Relaxed structures from a DFT study of B on Ga's site next to interstitial H in GaAs (F-43m)

They can include metastable forms and reference structures, such as a clean host or a free molecule. Learned potentials proposed many of the starting structures, and made any amorphous part.

A periodic cell (As128BGa127H, charge +1), relaxed in r2SCAN:
257
Lattice="-11.3358 11.3358 11.3358 11.3358 -11.3358 11.3358 11.3358 11.3358 -11.3358" pbc="T T T"
Ga 11.327 8.572 -8.544
Ga 8.558 11.337 -8.533
As 7.082 7.081 -7.077
As 12.74 7.13 -7.121
As 9.916 9.922 -7.073
As 7.121 12.75 -7.114
Ga 5.663 5.663 -5.66
Ga 11.332 5.693 -5.688
Ga 8.498 8.498 -5.66
Ga 5.692 11.331 -5.686
As 12.75 4.267 -4.265
As 4.268 12.746 -4.263
As 7.071 4.242 -4.242
As 4.245 7.077 -4.243
As 9.915 7.084 -4.247
As 7.085 9.917 -4.247
Ga 2.88 16.956 -2.852
Ga 5.648 2.827 -2.823
Ga 11.336 2.843 -2.843
Ga 16.989 2.856 -2.839
Ga 2.828 5.659 -2.824
Ga 8.494 5.663 -2.832
Ga 14.165 5.677 -2.84
Ga 5.664 8.497 -2.832
Ga 11.334 8.503 -2.832
Ga 2.843 11.333 -2.841
Ga 8.506 11.334 -2.832
Ga 5.684 14.158 -2.841
As 7.083 1.418 -1.416
As 12.751 1.421 -1.422
As 18.399 1.45 -1.4
As 4.207 4.212 -1.403
As 9.918 4.25 -1.419
As 15.58 4.261 -1.417
As 1.416 7.088 -1.415
As 7.069 7.07 -1.414
As 12.751 7.087 -1.417
As 4.251 9.918 -1.416
As 9.916 9.915 -1.414
As 1.422 12.746 -1.418
As 7.09 12.749 -1.414
As 4.27 15.566 -1.41
As 1.465 18.366 -1.397
As 1.243 1.272 -1.232
Ga 5.673 0.009 0.009
Ga 16.993 0.004 0.004
Ga 2.78 2.787 0.023
Ga 8.502 2.835 0
Ga 14.169 2.833 -0.005
Ga 5.643 5.646 0.002
Ga 0.002 5.676 0.005
Ga 11.336 5.666 -0.004
Ga 2.832 8.505 0.002
Ga 8.492 8.495 -0.003
Ga -0.002 11.333 0.004
Ga 5.666 11.337 -0.001
Ga 2.831 14.163 0.003
B -0.005 0.089 0.089
As 1.243 -1.233 1.273
As -1.264 1.318 1.318
As 7.083 -1.416 1.419
As 12.751 -1.422 1.421
As 18.399 -1.4 1.45
As 4.252 1.422 1.422
As 9.917 1.41 1.411
As 15.584 1.42 1.42
As 12.753 4.248 1.412
As 1.421 4.263 1.424
As 7.082 4.251 1.417
As -1.414 7.09 1.419
As 4.251 7.088 1.419
As 9.917 7.083 1.412
As 1.422 9.922 1.425
As 7.082 9.919 1.414
As -1.422 12.748 1.427
As 4.252 12.753 1.421
As 1.417 15.586 1.42
As -1.403 18.415 1.433
As 4.194 18.471 1.403
Ga 5.648 -2.823 2.827
Ga 11.336 -2.843 2.843
Ga 2.78 0.023 2.787
Ga 8.502 -0.001 2.835
Ga 14.169 -0.005 2.834
Ga 0.026 2.817 2.817
Ga 5.67 2.84 2.841
Ga 11.34 2.822 2.822
Ga 17.018 2.828 2.829
Ga -2.824 5.663 2.831
Ga 2.84 5.678 2.842
Ga 8.5 5.672 2.83
Ga 14.183 5.656 2.821
Ga 0.002 8.506 2.838
Ga 5.668 8.506 2.835
Ga 11.341 8.497 2.818
Ga -2.845 11.335 2.85
Ga 2.842 11.337 2.845
Ga 8.494 11.347 2.821
Ga -0.003 14.167 2.838
Ga 5.661 14.18 2.833
Ga -2.838 16.996 2.846
Ga 2.823 17.023 2.831
Ga 16.989 -2.839 2.856
As 7.071 -4.242 4.243
As 4.207 -1.404 4.213
As 12.753 1.412 4.248
As -1.409 4.23 4.23
As 9.911 4.233 4.233
As 15.597 4.244 4.244
As -4.242 7.08 4.247
As 12.76 7.077 4.235
As 9.919 9.92 4.229
As 4.243 15.6 4.245
As 12.75 -4.265 4.268
As 9.918 -1.419 4.251
As 15.58 -1.418 4.261
As 1.421 1.424 4.263
As 7.082 1.417 4.251
As 4.254 4.257 4.257
As 1.421 7.09 4.256
As 7.085 7.089 4.255
As -1.417 9.92 4.255
As 4.268 9.923 4.269
As -4.27 12.751 4.272
As 1.418 12.754 4.254
As 7.085 12.759 4.25
As -1.419 15.585 4.257
Ga 5.643 0.002 5.647
Ga 11.354 5.627 5.627
Ga 8.498 8.53 5.648
Ga 11.317 11.339 5.642
Ga 5.663 -5.66 5.663
Ga 11.332 -5.688 5.693
Ga 2.828 -2.824 5.659
Ga 8.494 -2.832 5.663
Ga 14.165 -2.84 5.678
Ga 0.002 0.004 5.676
Ga 11.336 -0.005 5.666
Ga -2.824 2.831 5.663
Ga 2.84 2.841 5.678
Ga 8.5 2.83 5.673
Ga 14.183 2.821 5.657
Ga -5.654 5.658 5.658
Ga 0.005 5.657 5.657
Ga 5.668 5.674 5.675
Ga -2.832 8.501 5.668
Ga 2.839 8.507 5.675
Ga -5.695 11.337 5.701
Ga 0 11.338 5.671
Ga 5.691 11.344 5.689
Ga -2.841 14.169 5.677
Ga 2.833 14.178 5.664
As 9.885 7.038 7.038
As 7.082 -7.078 7.081
As 12.74 -7.121 7.13
As 4.245 -4.243 7.077
As 9.915 -4.247 7.084
As 1.416 -1.416 7.088
As 7.069 -1.414 7.07
As 12.751 -1.417 7.087
As -1.414 1.419 7.09
As 4.251 1.419 7.088
As 9.917 1.411 7.083
As -4.242 4.246 7.081
As 12.76 4.235 7.078
As 1.421 4.256 7.09
As 7.085 4.255 7.09
As -7.071 7.077 7.077
As -1.416 7.077 7.077
As 4.261 7.094 7.094
As -4.251 9.92 7.087
As 1.418 9.921 7.087
As 7.129 9.928 7.129
As -1.418 12.754 7.087
As 4.252 12.758 7.086
Ga 11.625 8.202 8.202
Ga 8.498 -5.66 8.498
Ga 5.664 -2.832 8.497
Ga 11.334 -2.832 8.503
Ga 2.832 0.002 8.505
Ga 8.492 -0.004 8.495
Ga 0.002 2.838 8.506
Ga 5.668 2.834 8.507
Ga 11.341 2.818 8.497
Ga 8.498 5.648 8.53
Ga -2.832 5.667 8.501
Ga 2.839 5.674 8.507
Ga -5.661 8.498 8.499
Ga 0 8.497 8.497
Ga 5.675 8.512 8.513
Ga -2.833 11.337 8.506
Ga 2.833 11.34 8.501
Ga 8.507 11.424 8.524
Ga 11.327 -8.544 8.572
Ga -8.562 11.329 8.598
H 10.879 9.439 9.439
As 9.916 -7.073 9.923
As 7.086 -4.247 9.917
As 4.251 -1.417 9.919
As 9.916 -1.414 9.916
As 1.422 1.424 9.922
As 7.082 1.414 9.919
As 9.919 4.228 9.921
As -1.417 4.255 9.921
As 4.268 4.268 9.923
As -4.251 7.087 9.92
As 1.418 7.086 9.921
As 7.129 7.129 9.929
As -7.075 9.922 9.922
As -1.416 9.915 9.915
As 4.25 9.922 9.922
As 9.914 10.291 10.291
Ga 8.558 -8.533 11.338
Ga 5.692 -5.686 11.332
Ga 2.843 -2.842 11.333
Ga 8.506 -2.832 11.334
Ga -0.002 0.004 11.334
Ga 5.666 -0.002 11.337
Ga -2.845 2.849 11.335
Ga 2.842 2.845 11.337
Ga 8.494 2.821 11.347
Ga 11.317 5.642 11.339
Ga -5.695 5.701 11.337
Ga 0 5.671 11.338
Ga 5.691 5.688 11.344
Ga -2.833 8.505 11.338
Ga 2.833 8.501 11.34
Ga -8.562 8.598 11.329
Ga 0.002 11.331 11.331
Ga 8.507 8.524 11.424
As 4.268 -4.263 12.747
As 1.422 -1.418 12.746
As 7.09 -1.415 12.75
As -1.422 1.427 12.748
As 7.121 -7.114 12.75
As 4.252 1.42 12.753
As 7.085 4.25 12.759
As -4.27 4.272 12.752
As 1.418 4.254 12.754
As -1.418 7.086 12.754
As 4.252 7.086 12.758
Ga 5.684 -2.842 14.158
Ga 2.831 0.002 14.164
Ga -0.003 2.838 14.168
Ga 5.661 2.833 14.18
Ga -2.841 5.676 14.169
Ga 2.833 5.664 14.178
As 4.27 -1.41 15.566
As 1.417 1.42 15.586
As 4.243 4.244 15.6
As -1.419 4.257 15.585
Ga 2.88 -2.852 16.957
Ga -2.838 2.846 16.996
Ga 2.823 2.831 17.023
As 1.465 -1.397 18.366
As -1.403 1.432 18.416
As 4.194 1.403 18.472

A periodic cell (As128BGa127H, net moment 1 μB), relaxed in r2SCAN:
257
Lattice="-11.3358 11.3358 11.3358 11.3358 -11.3358 11.3358 11.3358 11.3358 -11.3358" pbc="T T T"
Ga 11.335 8.512 -8.507
As 7.079 7.081 -7.078
As 12.745 7.086 -7.083
As 9.916 9.92 -7.086
As 7.085 12.754 -7.087
Ga 5.662 5.663 -5.657
Ga 11.324 5.668 -5.666
Ga 8.499 8.501 -5.666
Ga 5.668 11.335 -5.666
Ga 14.165 8.47 -5.636
As 12.747 4.251 -4.25
As 12.745 9.917 -4.252
As 4.251 12.757 -4.254
As 7.033 4.237 -4.2
As 4.243 7.08 -4.246
As 9.904 7.078 -4.244
As 15.588 7.065 -4.23
As 7.079 9.912 -4.247
Ga 5.571 2.833 -2.769
Ga 11.33 2.833 -2.833
Ga 8.481 5.66 -2.826
Ga 14.164 5.655 -2.821
Ga 5.662 8.491 -2.828
Ga 11.324 8.5 -2.834
Ga 2.837 11.34 -2.834
Ga 8.499 11.333 -2.837
Ga 5.677 14.173 -2.845
Ga 2.834 17.009 -2.833
As 7.068 1.421 -1.411
As 18.418 1.416 -1.418
As 9.911 4.248 -1.414
As 15.584 4.243 -1.409
As 7.033 7.035 -1.402
As 12.747 7.085 -1.417
As 4.251 9.921 -1.418
As 9.897 9.902 -1.414
As 1.424 12.755 -1.409
As 7.084 12.754 -1.421
As 4.254 15.588 -1.423
As 1.419 18.428 -1.414
As 1.49 1.64 -1.343
As 4.028 4.177 -1.343
B 2.614 3.054 -0.219
Ga 17.001 0 -0.001
Ga 0.064 0.097 0.001
Ga 8.495 2.83 0.004
Ga 14.165 2.829 0.005
Ga 5.571 5.603 0.001
Ga 11.33 5.667 0.001
Ga 16.999 5.668 0.004
Ga 2.823 8.508 -0.01
Ga 8.47 8.473 0
Ga 14.164 8.502 0
Ga 0 11.34 0.004
Ga 5.667 11.338 -0.001
Ga 11.323 11.326 -0.003
Ga 2.838 14.174 0.005
Ga 0 17.009 0.001
H 3.327 2.341 0.493
As 1.49 4.177 1.195
As 1.422 -1.4 1.413
As 18.421 -1.415 1.416
As 9.919 1.417 1.417
As 15.585 1.415 1.42
As 21.243 1.424 1.41
As 7.068 4.245 1.413
As 12.751 4.257 1.421
As -1.412 7.08 1.41
As 4.243 7.096 1.41
As 9.914 7.083 1.419
As 1.415 9.921 1.418
As 7.082 9.918 1.416
As 12.748 9.919 1.416
As -1.421 12.757 1.418
As 4.253 12.754 1.419
As 9.915 12.752 1.413
As 1.41 15.588 1.421
As 7.082 15.587 1.412
As -1.416 18.426 1.419
As 4.483 1.185 1.649
Ga 0.064 2.833 2.738
Ga 2.834 5.603 2.738
Ga 17.004 -2.835 2.835
Ga 8.518 -0.007 2.842
Ga 14.168 -0.001 2.835
Ga 19.835 0.001 2.833
Ga 11.333 2.84 2.835
Ga 17.001 2.836 2.834
Ga -2.824 5.663 2.829
Ga 8.491 5.668 2.828
Ga 14.166 5.68 2.844
Ga 0.005 8.491 2.829
Ga 5.666 8.504 2.833
Ga 11.332 8.505 2.837
Ga -2.833 11.335 2.835
Ga 2.832 11.338 2.834
Ga 8.503 11.335 2.835
Ga -0.012 14.173 2.844
Ga 5.668 14.171 2.835
Ga -2.837 17.007 2.837
Ga 2.828 17.006 2.835
Ga 2.834 -0.069 2.903
Ga 5.736 2.834 2.903
As 1.422 1.421 4.235
As 12.752 1.422 4.249
As -1.367 4.237 4.2
As 4.246 4.245 4.235
As 1.431 7.035 4.199
As -4.245 7.081 4.246
As 7.083 7.088 4.25
As -1.414 9.912 4.246
As 4.249 9.918 4.249
As 4.245 15.587 4.249
As 4.266 -1.466 4.3
As 9.93 -1.422 4.256
As 15.586 -1.418 4.252
As 7.134 1.402 4.301
As 9.917 4.258 4.253
As 15.585 4.256 4.251
As 12.755 7.106 4.268
As 9.922 9.924 4.258
As -4.254 12.754 4.252
As 1.412 12.754 4.251
As 7.085 12.753 4.252
As -1.439 15.584 4.268
Ga -2.806 2.835 5.637
Ga 0.007 5.66 5.648
Ga 2.833 8.473 5.637
Ga 8.5 -2.833 5.667
Ga 14.169 -2.836 5.67
Ga -0.001 0.006 5.658
Ga 5.675 -0.007 5.685
Ga 11.342 0.005 5.669
Ga 2.837 2.83 5.662
Ga 8.533 2.838 5.7
Ga 14.169 2.839 5.668
Ga -5.665 5.672 5.666
Ga 5.662 5.668 5.658
Ga 11.335 5.679 5.67
Ga -2.833 8.501 5.665
Ga 8.503 8.505 5.669
Ga -0.004 11.333 5.666
Ga 5.668 11.335 5.67
Ga -2.866 14.17 5.697
Ga 2.829 14.17 5.668
Ga 5.662 16.997 5.669
As 9.913 -4.246 7.08
As 7.089 -1.422 7.097
As 12.756 -1.41 7.082
As -1.416 1.415 7.081
As 4.25 1.417 7.086
As 9.939 1.416 7.105
As -4.234 4.248 7.064
As 1.419 4.248 7.078
As 7.086 4.258 7.084
As 12.752 4.257 7.085
As -7.084 7.09 7.087
As -1.411 7.078 7.071
As 4.252 7.083 7.08
As 9.925 7.099 7.092
As -4.253 9.92 7.083
As 1.419 9.902 7.064
As 7.091 9.924 7.089
As -1.422 12.751 7.087
As 4.246 12.752 7.082
As 7.077 15.583 7.082
Ga 11.327 -8.471 8.494
Ga 8.482 -5.656 8.491
Ga 14.138 -5.66 8.494
Ga 5.662 -2.834 8.509
Ga 11.324 -2.814 8.491
Ga 2.828 -0.001 8.5
Ga 8.502 0.005 8.509
Ga 0 2.833 8.497
Ga 5.668 2.84 8.5
Ga 11.348 2.839 8.515
Ga -2.833 5.668 8.491
Ga 2.834 5.667 8.497
Ga 8.503 5.679 8.502
Ga -5.674 8.512 8.502
Ga -0.001 8.5 8.491
Ga 5.67 8.505 8.499
Ga 11.343 8.522 8.51
Ga -2.844 11.342 8.502
Ga 2.83 11.326 8.49
Ga 8.512 11.341 8.507
Ga 5.663 14.166 8.502
Ga -8.502 11.432 8.567
As 9.894 -7.066 9.901
As 7.077 -4.248 9.923
As 12.734 -4.226 9.901
As 4.245 -1.415 9.919
As 9.915 -1.41 9.923
As 1.41 1.413 9.918
As 7.082 1.422 9.919
As -1.417 4.251 9.913
As 4.254 4.257 9.918
As 9.919 4.257 9.919
As -4.25 7.086 9.912
As 1.416 7.085 9.913
As 7.101 7.106 9.922
As -7.09 9.935 9.925
As -1.419 9.917 9.912
As 4.25 9.919 9.915
As 9.969 9.971 9.933
As 1.416 12.749 9.913
Ga 8.495 -8.492 11.326
Ga 11.327 -5.66 11.305
Ga 8.503 -2.836 11.336
Ga 5.669 -0.001 11.335
Ga -2.835 2.835 11.331
Ga 2.838 2.829 11.332
Ga 8.501 2.839 11.336
Ga -5.668 5.67 11.33
Ga 0.012 5.655 11.331
Ga 5.677 5.68 11.333
Ga -8.499 8.509 11.34
Ga -2.803 8.47 11.332
Ga 2.833 8.502 11.331
Ga 8.53 8.534 11.335
Ga -5.6 11.267 11.336
Ga -0.003 11.335 11.33
As 4.252 7.088 12.749
As 1.417 9.921 12.748
As 7.082 -7.083 12.754
As 4.246 -4.248 12.754
As 7.085 -1.418 12.753
As 4.253 1.415 12.752
As 1.424 4.243 12.751
As 7.084 4.256 12.752
As -7.086 7.084 12.753
As -1.397 7.065 12.754
As -4.202 9.87 12.768
Ga 5.668 -2.835 14.171
Ga 2.832 0 14.168
Ga 0 2.83 14.166
Ga 5.667 2.836 14.168
Ga -2.834 5.661 14.165
Ga 2.837 5.668 14.166
Ga -5.661 8.485 14.177
Ga 0.006 8.502 14.165
As 4.249 -1.415 15.588
As 1.415 1.416 15.585
As -1.421 4.247 15.58
As 4.251 4.253 15.585
As -4.247 7.073 15.592
As 1.42 7.088 15.58
Ga 2.833 -2.802 17.033
Ga 0.005 0.005 17.015
Ga 5.666 0.001 17.002
Ga -2.833 2.834 17.006
Ga 2.823 2.844 16.998
Ga -0.012 5.679 16.984
As -1.413 1.424 18.426
As 4.243 1.424 18.41
As 1.398 4.269 18.396
As 1.431 -1.365 18.471

A periodic cell (As128BGa127H, charge -1), relaxed in r2SCAN:
257
Lattice="-11.3358 11.3358 11.3358 11.3358 -11.3358 11.3358 11.3358 11.3358 -11.3358" pbc="T T T"
Ga 8.578 11.312 -8.571
Ga 11.454 8.545 -8.545
As 7.09 7.086 -7.086
As 12.763 7.074 -7.074
As 9.953 9.896 -7.11
As 7.136 12.737 -7.134
Ga 5.672 5.669 -5.669
Ga 11.341 5.667 -5.667
Ga 8.519 8.511 -5.686
Ga 5.698 11.34 -5.697
As 9.916 7.083 -4.253
As 7.094 9.918 -4.26
As 4.267 12.751 -4.267
As 7.074 4.244 -4.244
As 12.751 4.247 -4.246
As 4.253 7.082 -4.247
Ga 5.651 2.825 -2.825
Ga 11.335 2.831 -2.831
Ga 17.003 2.83 -2.829
Ga 2.836 5.659 -2.831
Ga 8.497 5.666 -2.836
Ga 14.169 5.665 -2.83
Ga 5.673 8.503 -2.84
Ga 11.336 8.503 -2.84
Ga 2.844 11.339 -2.842
Ga 8.504 11.336 -2.839
Ga 5.669 14.172 -2.838
Ga 2.824 17.021 -2.816
As 7.078 1.412 -1.412
As 12.753 1.415 -1.415
As 18.422 1.423 -1.423
As 4.201 4.199 -1.401
As 9.915 4.249 -1.416
As 15.584 4.25 -1.414
As 1.419 7.082 -1.416
As 7.068 7.068 -1.416
As 12.75 7.086 -1.417
As 4.253 9.918 -1.42
As 9.915 9.914 -1.418
As 1.421 12.754 -1.42
As 7.086 12.752 -1.42
As 4.252 15.589 -1.419
As 1.439 18.446 -1.382
Ga 5.647 -0.002 0.002
Ga 11.333 0 0
Ga 17.009 0.011 -0.011
Ga 2.764 2.757 0.024
Ga 8.496 2.831 0
Ga 14.17 2.833 0.005
Ga 5.639 5.637 -0.004
Ga 11.333 5.668 -0.001
Ga 2.834 8.5 -0.002
Ga 8.493 8.492 -0.003
Ga -0.001 11.338 0
Ga 5.667 11.337 -0.002
Ga 2.832 14.176 0.001
Ga 0.002 17.024 0.002
As 1.301 -1.302 1.302
As 7.077 -1.419 1.419
As 12.753 -1.415 1.415
As 18.418 -1.413 1.413
As 4.225 1.382 1.44
As 9.917 1.42 1.422
As 15.589 1.416 1.419
As 7.075 4.242 1.418
As 1.412 4.254 1.413
As 12.75 4.252 1.42
As -1.417 7.082 1.419
As 4.249 7.08 1.416
As 9.915 7.082 1.418
As 1.414 9.918 1.415
As 7.083 9.916 1.415
As -1.421 12.754 1.422
As 4.25 12.753 1.415
As 1.418 15.594 1.419
As -1.383 18.446 1.44
Ga 5.67 -2.846 2.846
Ga 11.335 -2.83 2.83
Ga 17.01 -2.832 2.832
Ga 2.79 -0.119 2.791
Ga 8.495 -0.001 2.833
Ga 14.171 0.002 2.835
Ga 0.023 2.757 2.765
Ga 5.649 2.816 2.825
Ga 11.332 2.842 2.844
Ga 17.012 2.831 2.837
Ga -2.831 5.659 2.837
Ga 2.832 5.661 2.832
Ga 8.495 5.662 2.833
Ga 14.169 5.666 2.839
Ga -0.002 8.5 2.835
Ga 5.669 8.497 2.834
Ga 11.333 8.501 2.836
Ga -2.843 11.339 2.844
Ga 2.83 11.336 2.83
Ga 8.502 11.331 2.835
Ga 0 14.176 2.833
Ga 5.671 14.166 2.834
Ga -2.817 17.021 2.825
Ga 2.846 17.001 2.846
As 12.756 -4.244 4.244
As 15.591 -1.416 4.25
As 1.439 1.382 4.226
As -1.402 4.199 4.202
As 4.249 4.245 4.25
As 1.416 7.08 4.25
As 4.243 9.915 4.244
As 7.085 12.75 4.249
As 7.094 -4.258 4.258
As 4.261 -1.428 4.262
As 9.918 -1.415 4.25
As 7.082 1.419 4.253
As 12.753 1.42 4.254
As 15.589 4.248 4.254
As 9.92 4.267 4.268
As -4.248 7.082 4.254
As 7.088 7.082 4.254
As 12.751 7.086 4.256
As -1.421 9.918 4.254
As 9.919 9.917 4.254
As -4.268 12.751 4.268
As 1.414 12.753 4.25
As -1.419 15.589 4.253
As 4.257 15.577 4.258
Ga 0.002 -0.002 5.648
Ga -0.005 5.637 5.639
Ga 5.673 -5.674 5.674
Ga 11.335 -5.658 5.658
Ga 2.846 -2.846 5.671
Ga 8.505 -2.834 5.671
Ga 14.174 -2.834 5.67
Ga 5.668 -0.006 5.669
Ga 11.334 0.002 5.668
Ga -2.826 2.825 5.652
Ga 2.824 2.816 5.65
Ga 8.499 2.838 5.67
Ga 14.168 2.84 5.674
Ga -5.67 5.669 5.673
Ga 5.666 5.663 5.667
Ga 11.331 5.697 5.699
Ga -2.841 8.503 5.674
Ga 2.833 8.497 5.67
Ga 8.504 8.499 5.677
Ga -5.697 11.34 5.699
Ga -0.002 11.337 5.668
Ga 5.657 11.336 5.658
Ga -2.839 14.172 5.67
Ga 2.833 14.166 5.671
As 7.088 -7.088 7.089
As 12.758 -7.065 7.065
As 4.257 -4.258 7.095
As 9.921 -4.248 7.086
As 1.418 -1.419 7.078
As 7.089 -1.416 7.089
As 12.755 -1.415 7.084
As -1.413 1.412 7.079
As 4.252 1.419 7.082
As 9.919 1.42 7.087
As -4.245 4.244 7.074
As 1.417 4.242 7.076
As 7.091 4.262 7.092
As 12.753 4.26 7.094
As -7.087 7.086 7.091
As -1.416 7.068 7.069
As 4.254 7.082 7.089
As 9.934 7.134 7.137
As -4.261 9.918 7.094
As 1.414 9.916 7.084
As 7.065 9.913 7.065
As -7.135 12.737 7.137
As 4.248 12.75 7.086
As -1.42 12.752 7.087
Ga 11.37 -8.491 8.491
Ga 8.506 -5.668 8.506
Ga 5.671 -2.834 8.506
Ga 11.34 -2.835 8.503
Ga 2.832 -0.001 8.496
Ga 8.504 0 8.505
Ga -0.001 2.831 8.497
Ga 5.669 2.838 8.5
Ga 11.335 2.839 8.505
Ga -2.837 5.666 8.498
Ga 2.832 5.662 8.496
Ga 8.51 5.684 8.511
Ga -5.686 8.511 8.52
Ga -0.004 8.492 8.494
Ga 5.676 8.499 8.505
Ga -2.84 11.336 8.505
Ga 2.834 11.331 8.503
Ga 8.491 11.301 8.492
Ga 11.359 8.571 8.579
Ga -8.572 11.312 8.579
As 9.912 -7.087 9.913
As 7.085 -4.248 9.922
As 4.25 -1.415 9.919
As 9.921 -1.418 9.921
As 1.421 1.42 9.918
As 7.086 1.42 9.92
As -1.417 4.249 9.916
As 4.267 4.267 9.92
As 9.923 4.257 9.924
As -4.254 7.083 9.917
As 1.417 7.082 9.916
As 7.136 7.134 9.935
As -1.419 9.914 9.916
As 4.253 9.917 9.92
H 10.023 -10.023 10.023
As 12.588 -9.996 9.996
As -7.111 9.896 9.954
As 9.996 10.083 9.997
B 10.717 -10.717 10.718
Ga 5.657 -5.658 11.336
Ga 11.324 -5.674 11.325
Ga 2.83 -2.83 11.336
Ga 8.502 -2.835 11.341
Ga -0.001 0 11.334
Ga 5.667 0.002 11.335
Ga -2.832 2.831 11.336
Ga 2.843 2.842 11.333
Ga 8.504 2.839 11.336
Ga -5.668 5.667 11.342
Ga -0.001 5.668 11.334
Ga 5.698 5.697 11.332
Ga -2.841 8.503 11.337
Ga 2.835 8.501 11.334
Ga 8.491 -8.491 11.37
Ga 8.578 8.571 11.36
Ga -8.546 8.545 11.455
As 9.996 -9.996 12.589
As 7.065 -7.065 12.758
As 4.243 -4.244 12.757
As 1.414 -1.415 12.754
As 7.083 -1.415 12.756
As -1.415 1.415 12.754
As 4.253 1.42 12.754
As -4.247 4.247 12.752
As 1.419 4.252 12.751
As 7.094 4.26 12.754
As -7.075 7.074 12.764
As -1.418 7.086 12.751
As 4.255 7.086 12.752
Ga 5.669 -2.834 14.175
Ga 2.834 0.002 14.172
Ga 0.004 2.833 14.171
Ga 5.673 2.84 14.169
Ga -2.831 5.665 14.17
Ga 2.838 5.666 14.17
As 4.249 -1.416 15.592
As 1.419 1.416 15.59
As 4.253 4.247 15.59
As -1.415 4.25 15.584
Ga 2.832 -2.832 17.011
Ga -0.012 0.011 17.01
Ga -2.83 2.83 17.004
Ga 2.836 2.831 17.013
As 1.412 -1.413 18.418
As -1.424 1.423 18.423
